Relaxed structures from a DFT study of atomic S adsorbed on bare NiAl(110)

They can include metastable forms and reference structures, such as a clean host or a free molecule. Learned potentials proposed many of the starting structures, and made any amorphous part.

A slab (Al32Ni32S), relaxed in rev-vdW-DF2 with the first 32 atoms held:
65
Lattice="11.5225 0 0 -5.7612 8.1476 0 0 0 23.1863" pbc="T T F"
Al 1.441 0 5.04
Al 4.321 0 5.04
Al 7.202 0 5.04
Al 10.082 0 5.04
Ni 0 2.037 5.04
Ni 2.88 2.037 5.04
Ni 5.761 2.037 5.04
Ni 8.641 2.037 5.04
Al -1.441 4.074 5.04
Al 1.441 4.074 5.04
Al 4.321 4.074 5.04
Al 7.202 4.074 5.04
Ni -2.88 6.111 5.04
Ni 0 6.111 5.04
Ni 2.88 6.111 5.04
Ni 5.761 6.111 5.04
Ni 0 0 7.078
Ni 2.88 0 7.078
Ni 5.761 0 7.078
Ni 8.641 0 7.078
Al -1.441 2.037 7.078
Al 1.441 2.037 7.078
Al 4.321 2.037 7.078
Al 7.202 2.037 7.078
Ni -2.88 4.074 7.078
Ni 0 4.074 7.078
Ni 2.88 4.074 7.078
Ni 5.761 4.074 7.078
Al -4.321 6.111 7.078
Al -1.441 6.111 7.078
Al 1.441 6.111 7.078
Al 4.321 6.111 7.078
Al 1.44 0 9.094
Al 4.291 0 9.093
Al 10.112 0.001 9.093
Ni 5.767 2.022 9.117
Ni 8.635 2.022 9.123
Ni 0.017 2.06 9.072
Ni 2.865 2.061 9.08
Al -1.44 4.074 9.111
Al 1.44 4.089 9.098
Al 4.321 4.074 9.109
Al 7.201 4.059 9.098
Ni -2.898 6.088 9.072
Ni 0.007 6.126 9.123
Ni 2.875 6.126 9.117
Ni 5.776 6.088 9.08
Al 7.202 0 9.161
Ni 0.053 0.003 11.028
Ni 5.783 4.043 11.027
Ni 8.621 4.039 11.034
Ni 0.021 4.109 11.035
Ni 2.859 4.105 11.027
Ni -2.934 8.145 11.028
Ni 8.862 0.003 11.092
Ni -0.22 8.146 11.091
Al -1.378 2.073 11.23
Al 4.263 2.072 11.231
Al -1.503 6.076 11.23
Al 4.378 6.076 11.231
Al 7.192 2.017 11.263
Al 1.443 2.056 11.251
Al 1.449 6.132 11.263
Al 7.199 6.092 11.251
S 7.201 0.001 12.641

A slab (Al32Ni32S), relaxed in vdW-DF2 with the first 32 atoms held:
65
Lattice="11.7522 0 0 -5.8761 8.3101 0 0 0 23.6486" pbc="T T F"
Al 1.469 0 5.141
Al 4.407 0 5.141
Al 7.346 0 5.141
Al 10.283 0 5.141
Ni 0 2.078 5.141
Ni 2.938 2.078 5.141
Ni 5.876 2.078 5.141
Ni 8.814 2.078 5.141
Al -1.469 4.155 5.141
Al 1.469 4.155 5.141
Al 4.407 4.155 5.141
Al 7.346 4.155 5.141
Ni -2.938 6.233 5.141
Ni 0 6.233 5.141
Ni 2.938 6.233 5.141
Ni 5.876 6.233 5.141
Ni 0 0 7.219
Ni 2.938 0 7.219
Ni 5.876 0 7.219
Ni 8.814 0 7.219
Al -1.469 2.078 7.219
Al 1.469 2.078 7.219
Al 4.407 2.078 7.219
Al 7.346 2.078 7.219
Ni -2.938 4.155 7.219
Ni 0 4.155 7.219
Ni 2.938 4.155 7.219
Ni 5.876 4.155 7.219
Al -4.407 6.233 7.219
Al -1.469 6.233 7.219
Al 1.469 6.233 7.219
Al 4.407 6.233 7.219
Ni 0.017 2.106 9.238
Ni 2.922 2.107 9.249
Ni -2.955 6.205 9.238
Ni 5.892 6.204 9.248
Al 1.469 0 9.279
Al 4.369 0 9.278
Al 10.321 0 9.278
Ni 5.885 2.058 9.296
Ni 8.804 2.058 9.304
Al 7.345 4.139 9.286
Al -1.469 4.155 9.306
Al 1.469 4.172 9.286
Al 4.407 4.155 9.302
Ni 0.01 6.252 9.304
Ni 2.929 6.253 9.297
Al 7.345 0 9.354
Ni 0.069 0.004 11.264
Ni 9.089 0.003 11.326
Ni 5.901 4.114 11.267
Ni 8.79 4.108 11.276
Ni 0.025 4.203 11.276
Ni 2.913 4.196 11.267
Ni -3.008 8.307 11.264
Ni -0.275 8.308 11.325
Al 7.331 2.046 11.499
Al -1.388 2.121 11.466
Al 1.473 2.104 11.485
Al 4.332 2.119 11.465
Al -1.55 6.19 11.466
Al 4.482 6.191 11.465
Al 7.342 6.207 11.485
Al 1.483 6.264 11.499
S 7.344 0.001 12.9

A slab (Al32Ni32S), relaxed in RPBE with the first 32 atoms held:
65
Lattice="11.6665 0 0 -5.8332 8.2494 0 0 0 23.4761" pbc="T T F"
Al 1.459 0 5.104
Al 4.375 0 5.104
Al 7.292 0 5.104
Al 10.208 0 5.104
Ni 0 2.063 5.104
Ni 2.916 2.063 5.104
Ni 5.833 2.063 5.104
Ni 8.749 2.063 5.104
Al -1.459 4.125 5.104
Al 1.459 4.125 5.104
Al 4.375 4.125 5.104
Al 7.292 4.125 5.104
Ni -2.916 6.188 5.104
Ni 0 6.188 5.104
Ni 2.916 6.188 5.104
Ni 5.833 6.188 5.104
Ni 0 0 7.166
Ni 2.916 0 7.166
Ni 5.833 0 7.166
Ni 8.749 0 7.166
Al -1.459 2.063 7.166
Al 1.459 2.063 7.166
Al 4.375 2.063 7.166
Al 7.292 2.063 7.166
Ni -2.916 4.125 7.166
Ni 0 4.125 7.166
Ni 2.916 4.125 7.166
Ni 5.833 4.125 7.166
Al -4.375 6.188 7.166
Al -1.459 6.188 7.166
Al 1.459 6.188 7.166
Al 4.375 6.188 7.166
Al 1.458 0 9.211
Al 4.344 0 9.213
Al 10.239 0.001 9.213
Ni 5.839 2.046 9.23
Ni 8.743 2.046 9.237
Ni 0.018 2.085 9.18
Ni 2.9 2.087 9.187
Al -1.458 4.125 9.231
Al 1.458 4.142 9.216
Al 4.375 4.125 9.228
Al 7.292 4.108 9.216
Ni -2.935 6.165 9.18
Ni 0.007 6.204 9.237
Ni 2.911 6.204 9.23
Ni 5.849 6.164 9.187
Al 7.292 0 9.277
Ni 0.057 0.003 11.177
Ni 8.977 0.003 11.249
Ni 5.858 4.089 11.178
Ni 8.725 4.085 11.186
Ni 0.025 4.166 11.186
Ni 2.892 4.162 11.178
Ni -2.974 8.247 11.177
Ni -0.227 8.247 11.248
Al -1.39 2.099 11.347
Al 4.312 2.098 11.348
Al -1.527 6.151 11.347
Al 4.438 6.153 11.348
Al 7.282 2.027 11.395
Al 1.461 2.084 11.37
Al 1.467 6.223 11.395
Al 7.289 6.166 11.37
S 7.291 0.001 12.794
